Relaxed point defects in Cu2GeTeS2 (Imm2)

Each is one defect in a periodic cell, named by the atoms that it adds and removes. Nearby atoms may have rearranged, and its site needn't be the most stable one. Unless it was free, the lattice is the bulk crystal's, which may come from another functional.

Nb in place of one Cu atom (Cu15Ge8NbS16Te8, charge +4), relaxed in r2SCAN:
48
Lattice="7.868 0 -5.5487 -7.868 0 -5.5487 0 11.4679 0" pbc="T T T"
Cu 0.013 7.754 -11.06
Ge 0.004 11.224 -10.498
Te -0.021 5.467 -9.765
S 0.025 1.849 -9.44
S 0.013 9.301 -9.388
Cu -1.985 2.081 -8.279
Cu 2.033 2.071 -8.268
Cu -1.994 9.286 -8.31
Cu 2.021 9.281 -8.299
Ge -1.97 5.688 -7.902
Ge 1.929 5.685 -7.907
S 1.918 3.747 -6.764
S -1.96 3.754 -6.759
S -1.92 7.627 -6.762
S 1.939 7.627 -6.752
Te -1.974 11.426 -6.823
Te 1.965 11.421 -6.807
Te -5.961 0.088 -6.721
Te 5.956 0.093 -6.707
S -5.779 3.866 -6.739
S 5.754 3.872 -6.721
S -5.88 7.832 -6.688
S 5.918 7.819 -6.703
Cu -0.022 3.635 -5.555
Cu 3.917 7.923 -5.62
Cu -3.867 7.961 -5.596
Cu 3.773 3.643 -5.457
Cu 0.006 7.853 -5.534
Cu -3.825 3.656 -5.448
Ge -0.013 11.444 -5.082
Ge 3.886 0.049 -5.018
Ge -3.891 0.068 -5.035
Te -3.946 5.832 -4.075
Te 3.904 5.815 -4.069
S 0.003 1.986 -3.983
Te -0.013 5.751 -4.041
S 3.928 9.536 -3.968
S -3.914 9.567 -3.963
S -3.872 2.015 -3.893
S 3.893 2.007 -3.893
S -0.001 9.512 -3.949
Cu -1.965 9.425 -2.77
Cu 1.959 9.422 -2.783
Cu -1.865 2.225 -2.708
Cu 1.878 2.218 -2.717
Ge -1.986 5.939 -2.349
Ge 1.954 5.954 -2.33
Nb -0.014 2.925 -0.514

Nb in place of one Cu atom (Cu15Ge8NbS16Te8, charge +2, atomic moments summing to 1.6 μB), relaxed in r2SCAN:
48
Lattice="7.868 0 -5.5487 -7.868 0 -5.5487 0 11.4679 0" pbc="T T T"
Ge -0.006 11.33 -10.611
Te -0.009 5.751 -9.586
S -0.005 9.42 -9.47
S 0.006 1.855 -9.389
Cu -1.999 2.096 -8.255
Cu 2.009 2.1 -8.277
Cu -1.979 9.313 -8.317
Cu 1.973 9.313 -8.325
Ge -2.009 5.721 -7.812
Ge 1.99 5.724 -7.813
Te -5.912 0.016 -6.796
Te 5.901 0.007 -6.802
S -5.762 3.794 -6.819
S 5.773 3.791 -6.811
Te -1.975 11.431 -6.815
Te 1.97 11.436 -6.815
S -1.953 3.759 -6.723
S 1.951 3.757 -6.73
S -1.954 7.682 -6.729
S 1.956 7.688 -6.732
S -5.892 7.769 -6.732
S 5.892 7.757 -6.733
Cu -3.929 7.899 -5.57
Cu 3.926 7.885 -5.57
Cu -3.868 3.619 -5.484
Cu 0 3.62 -5.525
Cu 3.861 3.617 -5.488
Cu -0.001 7.867 -5.537
Ge -3.929 11.465 -5.061
Ge 0 11.463 -5.077
Ge 3.926 11.459 -5.059
Te -0.005 5.747 -4.053
Te -3.954 5.776 -4.061
Te 3.934 5.769 -4.062
S 0.004 1.961 -3.969
S -3.935 9.513 -3.959
S 0.001 9.516 -3.961
S 3.935 9.505 -3.96
S -3.925 1.956 -3.947
S 3.941 1.953 -3.946
Cu -1.956 2.098 -2.785
Cu 1.965 2.101 -2.794
Cu -1.966 9.38 -2.789
Cu 1.967 9.397 -2.786
Ge -1.982 5.851 -2.342
Ge 1.97 5.861 -2.336
Nb 0.008 3.493 -0.056
Cu -0.001 7.877 -0.047

Nb in place of one Cu atom (Cu15Ge8NbS16Te8), relaxed in r2SCAN:
48
Lattice="7.868 0 -5.5487 -7.868 0 -5.5487 0 11.4679 0" pbc="T T T"
Ge 0.01 11.284 -10.289
Te -0.015 5.769 -9.707
S -0.002 9.164 -9.439
S 0.007 2.212 -9.315
Cu -1.964 9.281 -8.282
Cu 1.966 9.286 -8.286
Cu -2.022 2.181 -8.226
Cu 2.04 2.175 -8.246
Ge -1.946 5.759 -7.807
Ge 1.92 5.76 -7.816
Te -1.978 11.455 -6.854
Te 1.98 11.46 -6.852
S -5.814 3.714 -6.839
S 5.813 3.723 -6.843
S -5.886 7.773 -6.791
S 5.867 7.759 -6.783
Te 6.015 11.442 -6.761
Te -6.003 11.462 -6.776
S -1.982 3.808 -6.663
S 1.985 3.807 -6.677
S -2.009 7.691 -6.656
S 1.997 7.695 -6.667
Cu -0.003 7.896 -5.571
Cu -3.937 3.584 -5.504
Cu 0.003 3.632 -5.517
Cu 3.936 3.58 -5.505
Cu -4 7.894 -5.529
Cu 3.969 7.877 -5.518
Ge 0.002 0.004 -5.127
Ge 3.987 11.447 -5.119
Ge -3.982 11.459 -5.125
Te 3.976 5.736 -4.066
Te -4.004 5.751 -4.072
Te 0.004 5.768 -4.054
S -3.927 1.93 -3.962
S -0.001 1.946 -3.992
S 3.96 1.926 -3.966
S -3.951 9.536 -3.962
S -0.002 9.536 -3.991
S 3.954 9.524 -3.957
Cu -1.959 2.024 -2.803
Cu 1.973 2.039 -2.842
Cu -1.971 9.398 -2.827
Cu 1.97 9.419 -2.827
Ge -2.016 5.813 -2.362
Ge 2.007 5.813 -2.342
Cu -0.012 7.857 -0.178
Nb -0.005 3.573 -0.02

Nb in place of one Cu atom (Cu15Ge8NbS16Te8, charge -2), loosely relaxed in r2SCAN:
48
Lattice="7.868 0 -5.5487 -7.868 0 -5.5487 0 11.4679 0" pbc="T T T"
Te -0.027 5.631 -10.38
Ge 0.002 11.03 -10.036
S 0.018 2.255 -9.357
S -0.004 8.833 -9.399
Cu 2.013 2.238 -8.224
Cu -1.974 2.252 -8.226
Cu -1.92 9.273 -8.201
Cu 1.93 9.269 -8.229
Ge -1.438 5.817 -7.704
Ge 1.411 5.808 -7.73
Te -1.973 0.022 -6.85
S -5.728 3.724 -6.931
S 5.703 3.729 -6.944
S -5.81 7.79 -6.867
S 5.801 7.787 -6.868
Te 1.975 0.015 -6.842
Te -6.059 0.004 -6.707
Te 6.059 0.024 -6.707
S -1.973 3.83 -6.609
S 1.968 3.832 -6.622
S 2.011 7.718 -6.555
S -2.027 7.72 -6.536
Cu 0 3.616 -5.48
Cu -3.932 3.668 -5.479
Cu 3.914 3.687 -5.465
Cu 4.003 7.82 -5.452
Cu -0.001 7.917 -5.487
Cu -4.024 7.819 -5.44
Ge 0.001 0.001 -5.122
Ge 4.011 0 -5.115
Ge -4.008 11.46 -5.126
S -3.963 1.941 -3.98
S 0.012 1.925 -3.969
S 3.99 1.951 -3.97
Te -4.234 5.747 -3.956
Te -0.007 5.757 -4.002
Te 4.21 5.755 -3.94
S 4.01 9.549 -3.949
S -3.993 9.551 -3.945
S 0.003 9.578 -3.933
Cu -1.979 2.033 -2.868
Cu 2.007 2.017 -2.853
Cu -2.008 9.492 -2.821
Cu 2.021 9.489 -2.839
Ge -2.132 5.829 -2.46
Ge 2.109 5.822 -2.443
Cu -0.003 7.934 -0.407
Nb -0.014 3.324 -0.287

Nb in place of one Cu atom (Cu15Ge8NbS16Te8, charge -4), loosely relaxed in r2SCAN:
48
Lattice="7.868 0 -5.5487 -7.868 0 -5.5487 0 11.4679 0" pbc="T T T"
Te -0.181 5.649 -10.648
Ge -0.363 11.087 -10.012
S 0.032 8.911 -9.432
S 0.117 2.304 -9.192
Cu -1.924 9.318 -8.283
Cu -1.962 2.265 -8.207
Cu 1.9 9.233 -8.162
Cu 2.123 2.29 -8.127
Ge 1.558 5.789 -7.856
Ge -1.356 5.831 -7.778
S -5.563 3.849 -7.004
Te 1.97 0.015 -6.859
S -5.804 7.807 -6.89
S 5.767 8.029 -6.913
Te -2.048 0.046 -6.837
Te 5.87 11.244 -6.821
S 6.05 3.12 -6.678
Te -6.25 0.173 -6.626
S -1.914 3.865 -6.612
S -2.014 7.763 -6.608
S 2.085 3.901 -6.543
S 1.985 7.667 -6.514
Cu 4.094 3.684 -5.481
Cu -3.988 7.783 -5.497
Cu 0.067 3.721 -5.443
Cu -3.869 3.785 -5.437
Cu -0.04 7.861 -5.446
Cu 4.015 7.918 -5.448
Ge -0.025 0.027 -5.163
Ge 3.97 0.028 -5.107
Ge -4.119 0.06 -5.121
S 0.006 1.941 -4.014
S -3.937 2.011 -3.981
Te 4.255 5.811 -3.97
S -4.143 9.552 -4.049
S -0.026 9.601 -3.974
S 3.994 1.962 -3.934
Te -3.987 5.803 -3.867
S 3.906 9.619 -3.879
Te -0.287 5.762 -3.85
Cu -2.114 9.377 -3.157
Cu -1.975 1.778 -2.901
Cu 1.976 2.109 -2.872
Cu 1.897 9.596 -2.734
Ge 2.031 5.899 -2.603
Ge -2.098 5.735 -1.709
Cu -0.011 8.069 -0.463
Nb 0.281 3.203 -0.21

Nb in place of one Cu atom (Cu15Ge8NbS16Te8, charge -3, atomic moments summing to 0.8 μB), loosely relaxed in r2SCAN:
48
Lattice="7.868 0 -5.5487 -7.868 0 -5.5487 0 11.4679 0" pbc="T T T"
Te -0.155 5.615 -10.56
Ge -0.238 10.994 -9.955
S 0.068 8.825 -9.371
S 0.055 2.262 -9.307
Cu -1.963 2.272 -8.224
Cu 2.042 2.281 -8.181
Cu -1.889 9.315 -8.248
Cu 1.964 9.267 -8.165
Ge -1.382 5.834 -7.772
Ge 1.501 5.815 -7.844
Te 1.967 0.032 -6.852
S -5.649 3.806 -6.947
S -5.783 7.783 -6.875
S 5.807 8.017 -6.851
Te -2.005 0.052 -6.841
S 5.805 3.396 -6.792
Te 6.014 11.433 -6.742
Te -6.216 0.067 -6.638
S -1.957 3.864 -6.622
S 2.014 3.889 -6.593
S -2.016 7.745 -6.585
S 2.018 7.682 -6.532
Cu 0.015 3.672 -5.479
Cu -3.992 7.819 -5.457
Cu -0.006 7.899 -5.489
Cu 3.943 3.639 -5.415
Cu -3.89 3.731 -5.445
Cu 4.017 7.89 -5.44
Ge -4.087 0.025 -5.149
Ge -0.013 0.015 -5.149
Ge 3.981 0.007 -5.114
S 0.014 1.935 -3.995
S -3.98 1.963 -3.989
Te 4.276 5.777 -3.976
S -4.05 9.571 -3.991
S -0.005 9.595 -3.959
S 3.968 1.921 -3.913
Te -4.058 5.784 -3.903
Te -0.163 5.774 -3.93
S 3.964 9.593 -3.899
Cu -2.052 9.524 -2.954
Cu -1.989 1.943 -2.933
Cu 1.966 2.047 -2.798
Cu 1.96 9.55 -2.772
Ge 2.082 5.86 -2.548
Ge -2.082 5.801 -2.031
Cu 0.029 8.019 -0.419
Nb 0.1 3.258 -0.268

Nb in place of one Cu atom (Cu15Ge8NbS16Te8, charge -1, atomic moments summing to 0.8 μB), loosely relaxed in r2SCAN:
48
Lattice="7.868 0 -5.5487 -7.868 0 -5.5487 0 11.4679 0" pbc="T T T"
Te -0.036 5.358 -10.363
Ge -0.075 10.819 -9.949
S 0.041 2.07 -9.387
S 0.016 8.635 -9.367
Cu 2.035 2.239 -8.268
Cu -1.967 2.265 -8.312
Cu -1.889 9.329 -8.238
Cu 1.914 9.279 -8.233
Ge 1.411 5.822 -7.749
Ge -1.424 5.856 -7.702
Te 1.973 0.028 -6.854
Te -1.985 0.058 -6.863
S -5.709 3.763 -6.899
S 5.696 3.769 -6.925
S -5.822 7.822 -6.845
S 5.822 7.821 -6.849
Te 6.078 0.095 -6.674
S -1.944 3.842 -6.68
S 1.942 3.844 -6.68
Te -6.115 0.054 -6.64
S 2.01 7.722 -6.558
S -2.022 7.765 -6.553
Cu -0.002 3.649 -5.501
Cu -3.874 3.723 -5.473
Cu 3.87 3.725 -5.471
Cu -0.001 7.935 -5.488
Cu 4.001 7.852 -5.453
Cu -4.007 7.878 -5.446
Ge -4.008 0.034 -5.122
Ge -0.003 0.021 -5.134
Ge 3.991 0.039 -5.118
S -3.923 1.985 -3.983
S 0.02 1.956 -3.985
S 3.939 1.986 -3.974
Te -4.233 5.795 -3.965
Te -0.012 5.775 -4.006
Te 4.231 5.784 -3.939
S -3.979 9.599 -3.929
S 0 9.608 -3.934
S 3.984 9.59 -3.947
Cu -1.943 2.09 -2.848
Cu 1.969 2.067 -2.801
Cu -1.989 9.527 -2.806
Cu 1.99 9.539 -2.805
Ge -2.123 5.871 -2.435
Ge 2.105 5.867 -2.425
Nb -0.004 3.011 -0.389
Cu 0.002 7.661 -0.345

Nb in place of one Cu atom (Cu15Ge8NbS16Te8, charge +1, atomic moments summing to 2.3 μB), loosely relaxed in r2SCAN:
48
Lattice="7.868 0 -5.5487 -7.868 0 -5.5487 0 11.4679 0" pbc="T T T"
Ge -0.003 11.292 -10.572
Te -0.012 5.699 -9.614
S -0.002 9.364 -9.471
S 0.002 1.73 -9.287
Cu -2.035 2.11 -8.253
Cu 2.039 2.115 -8.267
Cu -1.973 9.317 -8.31
Cu 1.971 9.319 -8.317
Ge -1.984 5.722 -7.819
Ge 1.971 5.726 -7.827
Te -5.92 0.034 -6.783
Te 5.912 0.023 -6.785
S -5.816 3.842 -6.815
S 5.826 3.829 -6.798
S -5.902 7.773 -6.764
S 5.903 7.759 -6.763
Te -1.997 11.437 -6.8
Te 1.985 11.442 -6.803
S -1.972 3.762 -6.715
S 1.964 3.766 -6.724
S -1.961 7.685 -6.724
S 1.952 7.686 -6.729
Cu -3.949 7.917 -5.582
Cu 3.935 7.907 -5.598
Nb -7.853 3.385 -5.542
Cu -3.918 3.625 -5.503
Cu -0.002 3.616 -5.537
Cu 3.898 3.63 -5.503
Cu -0.004 7.853 -5.522
Ge -0.001 0.004 -5.083
Ge -3.937 0.008 -5.045
Ge 3.929 0.001 -5.048
Te -0.007 5.737 -4.058
Te -4 5.791 -4.1
Te 3.991 5.79 -4.105
S 0.008 1.964 -3.97
S 3.925 1.972 -3.952
S -3.939 9.516 -3.955
S 0 9.526 -3.965
S 3.941 9.506 -3.964
S -3.903 1.976 -3.944
Cu -1.936 2.127 -2.765
Cu 1.962 2.136 -2.78
Cu -1.964 9.403 -2.79
Cu 1.968 9.416 -2.8
Ge -2.006 5.838 -2.367
Ge 2.001 5.855 -2.373
Cu -0.001 7.825 -0.067

Nb in place of one Cu atom (Cu15Ge8NbS16Te8, charge +3, atomic moments summing to 0.9 μB), loosely relaxed in r2SCAN:
48
Lattice="7.868 0 -5.5487 -7.868 0 -5.5487 0 11.4679 0" pbc="T T T"
Cu 0.002 7.751 -11.055
Ge 0.003 11.231 -10.507
Te -0.02 5.491 -9.75
S 0.023 1.855 -9.452
S 0.004 9.316 -9.4
Cu -1.992 2.087 -8.287
Cu 2.024 2.08 -8.28
Cu -2.009 9.29 -8.304
Cu 2.021 9.289 -8.304
Ge -1.964 5.688 -7.896
Ge 1.932 5.691 -7.898
S -1.96 3.752 -6.758
S 1.929 3.752 -6.764
S -5.741 3.861 -6.754
S -1.925 7.63 -6.759
S 1.934 7.632 -6.754
Te -1.969 11.432 -6.827
Te 1.966 11.428 -6.817
Te -5.952 0.072 -6.731
Te 5.947 0.064 -6.724
S 5.727 3.865 -6.741
S -5.89 7.815 -6.696
S 5.908 7.801 -6.714
Cu -0.014 3.643 -5.571
Cu -3.882 7.935 -5.591
Cu 3.912 7.92 -5.613
Cu 0.001 7.851 -5.524
Cu -3.818 3.648 -5.446
Cu 3.772 3.645 -5.446
Ge -0.004 11.448 -5.081
Ge 3.894 0.038 -5.032
Ge -3.891 0.05 -5.039
Te -3.946 5.817 -4.068
Te 3.914 5.815 -4.067
S 0.003 1.993 -3.985
Te -0.012 5.74 -4.042
S -3.916 9.55 -3.965
S 3.924 9.535 -3.97
S -3.872 1.998 -3.9
S 3.892 1.991 -3.902
S -0.001 9.518 -3.948
Cu -1.963 9.404 -2.784
Cu 1.964 9.417 -2.782
Cu -1.879 2.202 -2.719
Cu 1.888 2.207 -2.735
Ge -1.985 5.908 -2.335
Ge 1.959 5.925 -2.324
Nb -0.005 2.914 -0.556
